Relaxed structures: KGaF4

In KGaF4, one Ga atom in 5 was replaced by Zn, Ge or In. All runs used one cell of 30 atoms, in which the atoms and the lattice relaxed.

KGaF4 (I-4m2), relaxed in r2SCAN (VASP):
{"group": "I-4m2", "cell": {"a": 7.358, "c": 3.457}, "sites": [["F", "8i", 0, 0.2124, 0.7557], ["Ga", "2b", 0, 0, 0.5], ["K", "2c", 0, 0.5, 0.25]]}

KGaF4 (I-4m2), relaxed in PBEsol (GPAW):
{"group": "I-4m2", "cell": {"a": 7.439, "c": 3.453}, "sites": [["F", "8i", 0, 0.2147, 0.7604], ["Ga", "2b", 0, 0, 0.5], ["K", "2c", 0, 0.5, 0.25]]}

KGaF4 (I-4m2), relaxed in LDA (CP2K):
{"group": "I-4m2", "cell": {"a": 7.191, "c": 3.368}, "sites": [["F", "8i", 0, 0.216, 0.7619], ["Ga", "2b", 0, 0, 0.5], ["K", "2c", 0, 0.5, 0.25]]}

Zn substituting for Ga in KGaF4 (I-4m2), 1 in 5, spin-polarized, relaxed in r2SCAN (VASP):
{"group": "I-4m2", "cell": {"a": 7.411, "c": 17.177}, "sites": [["F", "8i", 0, 0.2039, 0.3504], ["F", "8i", 0, 0.205, 0.1551], ["F", "8i", 0, 0.2107, 0.9522], ["F", "8i", 0, 0.2182, 0.7515], ["F", "8i", 0, 0.2307, 0.5375], ["Ga", "4e", 0, 0, 0.0985], ["Ga", "4e", 0, 0, 0.2934], ["K", "2c", 0, 0.5, 0.25], ["K", "4f", 0, 0.5, 0.0569], ["K", "4f", 0, 0.5, 0.6471], ["Zn", "2b", 0, 0, 0.5]]}

Zn substituting for Ga in KGaF4 (I-4m2), 1 in 5, spin-polarized, relaxed in PBEsol (GPAW):
{"group": "I-4m2", "cell": {"a": 7.48, "c": 17.178}, "sites": [["F", "8i", 0, 0.2008, 0.1575], ["F", "8i", 0, 0.2046, 0.3443], ["F", "8i", 0, 0.2134, 0.956], ["F", "8i", 0, 0.2274, 0.7553], ["F", "8i", 0, 0.2314, 0.5337], ["Ga", "4e", 0, 0, 0.0955], ["Ga", "4e", 0, 0, 0.2843], ["K", "2c", 0, 0.5, 0.25], ["K", "4f", 0, 0.5, 0.0594], ["K", "4f", 0, 0.5, 0.6462], ["Zn", "2b", 0, 0, 0.5]]}

Zn substituting for Ga in KGaF4 (I-4m2), 1 in 5, spin-polarized, relaxed in LDA (CP2K):
{"group": "I-4m2", "cell": {"a": 7.238, "c": 16.751}, "sites": [["F", "8i", 0, 0.2071, 0.1568], ["F", "8i", 0, 0.2073, 0.3509], ["F", "8i", 0, 0.2145, 0.954], ["F", "8i", 0, 0.2236, 0.7523], ["F", "8i", 0, 0.2342, 0.5387], ["Ga", "4e", 0, 0, 0.0978], ["Ga", "4e", 0, 0, 0.2924], ["K", "2c", 0, 0.5, 0.25], ["K", "4f", 0, 0.5, 0.0577], ["K", "4f", 0, 0.5, 0.6468], ["Zn", "2b", 0, 0, 0.5]]}

In substituting for Ga in KGaF4 (I-4m2), 1 in 5, relaxed in r2SCAN (VASP):
{"group": "I-4m2", "cell": {"a": 7.494, "c": 16.987}, "sites": [["F", "8i", 0, 0.1985, 0.3593], ["F", "8i", 0, 0.2076, 0.156], ["F", "8i", 0, 0.2077, 0.95], ["F", "8i", 0, 0.2114, 0.7498], ["F", "8i", 0, 0.2419, 0.5498], ["Ga", "4e", 0, 0, 0.1017], ["Ga", "4e", 0, 0, 0.2991], ["In", "2b", 0, 0, 0.5], ["K", "2c", 0, 0.5, 0.25], ["K", "4f", 0, 0.5, 0.0505], ["K", "4f", 0, 0.5, 0.6504]]}

In substituting for Ga in KGaF4 (I-4m2), 1 in 5, relaxed in PBEsol (GPAW):
{"group": "I-4m2", "cell": {"a": 7.553, "c": 16.984}, "sites": [["F", "8i", 0, 0.1996, 0.3586], ["F", "8i", 0, 0.2087, 0.1581], ["F", "8i", 0, 0.21, 0.9514], ["F", "8i", 0, 0.2166, 0.7518], ["F", "8i", 0, 0.2418, 0.5479], ["Ga", "4e", 0, 0, 0.1014], ["Ga", "4e", 0, 0, 0.2963], ["In", "2b", 0, 0, 0.5], ["K", "2c", 0, 0.5, 0.25], ["K", "4f", 0, 0.5, 0.0509], ["K", "4f", 0, 0.5, 0.6487]]}
